Relaxed structures: Fe(110) on NaTaO3(001) (orthorhombic perovskite structure)

The metal film is strained to fit the substrate, and the learned potential PET-MAD placed it. DFT then relaxed the substrate's upper half and the film's two nearest planes, with the rest of the film rigid.

The interface (32 Fe, 8 Na, 24 O and 8 Ta atoms), relaxed in r2SCAN+rVV10:
72
Lattice="5.5038 0 0 0 7.7425 0 0 0 28.3538" pbc="T T F"
O 1.671 0.068 5.5
O 1.671 3.806 5.5
Na 2.884 5.808 6.002
O 5.296 5.808 6.092
Na 2.881 1.936 6.284
O 5.274 1.937 6.453
Ta 0.219 3.908 6.546
Ta 0.219 7.707 6.546
O 3.812 4.049 7.518
O 3.812 7.566 7.518
O 1.047 4.083 8.182
O 1.047 7.533 8.182
O 2.613 1.936 8.829
Ta 2.897 0.017 9.145
Ta 2.897 3.856 9.145
Na 0.255 1.936 9.333
Na 5.495 5.808 9.321
O 2.808 5.807 9.508
O 4.342 0.29 10.346
O 4.342 3.581 10.346
O 1.613 0.242 10.803
O 1.611 3.623 10.8
O 0.074 5.802 11.611
Na 2.955 1.93 11.877
Na 2.738 5.796 11.902
Ta 0.097 0.004 11.951
Ta 0.096 3.855 11.954
O 5.388 1.929 12.246
O 3.962 4.142 13.108
O 3.959 7.457 13.104
O 1.164 4.031 13.562
O 1.158 7.564 13.566
O 2.67 1.923 14.279
Na 5.405 5.793 14.443
Na 0.165 1.922 14.502
Ta 2.819 0.009 14.665
Ta 2.82 3.837 14.672
O 2.683 5.795 14.913
O 4.518 0.178 15.739
O 4.522 3.668 15.741
Fe 1.98 5.747 16.947
Fe 0.565 3.812 17.101
Fe 0.562 7.681 17.103
Fe 1.918 1.876 17.214
Fe 4.67 1.871 17.183
Fe 3.281 3.788 17.269
Fe 4.699 5.742 17.279
Fe 3.279 7.704 17.27
Fe 1.9 3.809 19.239
Fe 0.559 5.742 19.23
Fe 1.897 7.679 19.241
Fe 0.535 1.874 19.259
Fe 3.286 1.871 19.287
Fe 4.677 3.811 19.259
Fe 3.277 5.744 19.256
Fe 4.678 7.675 19.26
Fe 1.909 1.866 21.324
Fe 4.661 1.866 21.324
Fe 0.533 3.801 21.324
Fe 3.285 3.801 21.324
Fe 1.909 5.737 21.324
Fe 4.661 5.737 21.324
Fe 0.533 7.672 21.324
Fe 3.285 7.672 21.324
Fe 0.533 1.866 23.342
Fe 3.285 1.866 23.342
Fe 1.909 3.801 23.342
Fe 4.661 3.801 23.342
Fe 0.533 5.737 23.342
Fe 3.285 5.737 23.342
Fe 1.909 7.672 23.342
Fe 4.661 7.672 23.342

The substrate's slab alone (8 Na, 24 O and 8 Ta atoms), relaxed in r2SCAN+rVV10:
40
Lattice="5.5038 0 0 0 7.7425 0 0 0 28.3538" pbc="T T F"
O 1.671 0.068 5.5
O 1.671 3.806 5.5
Na 2.884 5.808 6.002
O 5.296 5.808 6.092
Na 2.881 1.936 6.284
O 5.274 1.937 6.453
Ta 0.219 3.908 6.546
Ta 0.219 7.707 6.546
O 3.812 4.049 7.518
O 3.812 7.566 7.518
O 1.047 4.083 8.182
O 1.047 7.533 8.182
O 2.613 1.936 8.829
Ta 2.897 0.017 9.145
Ta 2.897 3.856 9.145
Na 0.255 1.936 9.333
Na 5.495 5.808 9.321
O 2.808 5.807 9.508
O 4.342 0.29 10.346
O 4.342 3.581 10.346
O 1.609 0.236 10.83
O 1.609 3.636 10.83
O 0.004 5.807 11.639
Na 3 1.935 11.806
Na 2.758 5.806 11.805
Ta 0.135 0.009 12.004
Ta 0.134 3.861 12.004
O 5.372 1.935 12.288
O 3.779 4.06 12.96
O 3.779 7.553 12.96
O 1.031 4.051 13.641
O 1.031 7.562 13.641
Ta 2.949 3.904 14.597
Ta 2.949 7.708 14.597
O 2.495 1.935 14.695
Na 0.106 1.935 14.867
O 2.53 5.806 15.042
Na 0.108 5.806 15.151
O 4.395 0.067 15.649
O 4.395 3.802 15.649

The strained film alone (32 Fe atoms), relaxed in r2SCAN+rVV10:
32
Lattice="5.5038 0 0 0 7.7425 0 0 0 28.3538" pbc="T T F"
Fe 1.724 1.247 17.491
Fe 4.476 1.247 17.491
Fe 0.348 3.183 17.491
Fe 3.1 3.183 17.491
Fe 1.724 5.118 17.491
Fe 4.476 5.118 17.491
Fe 0.348 7.054 17.491
Fe 3.1 7.054 17.491
Fe 0.348 1.247 19.557
Fe 3.1 1.247 19.557
Fe 1.724 3.183 19.557
Fe 4.476 3.183 19.557
Fe 0.348 5.119 19.557
Fe 3.1 5.119 19.557
Fe 1.724 7.054 19.557
Fe 4.476 7.054 19.557
Fe 1.724 1.26 21.631
Fe 4.476 1.26 21.631
Fe 0.348 3.196 21.631
Fe 3.1 3.196 21.631
Fe 1.724 5.131 21.631
Fe 4.476 5.131 21.631
Fe 0.348 7.067 21.631
Fe 3.1 7.067 21.631
Fe 0.348 1.26 23.65
Fe 3.1 1.26 23.65
Fe 1.724 3.196 23.65
Fe 4.476 3.196 23.65
Fe 0.348 5.131 23.65
Fe 3.1 5.131 23.65
Fe 1.724 7.067 23.65
Fe 4.476 7.067 23.65
